Relaxed crystal structures

Zr6FeIn2 (P-62m), relaxed in PBE:
{"group": "P-62m", "cell": {"a": 8.168, "c": 3.37}, "sites": [["Zr", "3f", 0.2405, 0, 0], ["Zr", "3g", 0.6167, 0, 0.5], ["Fe", "1b", 0, 0, 0.5], ["In", "2c", "1/3", "2/3", 0]]}
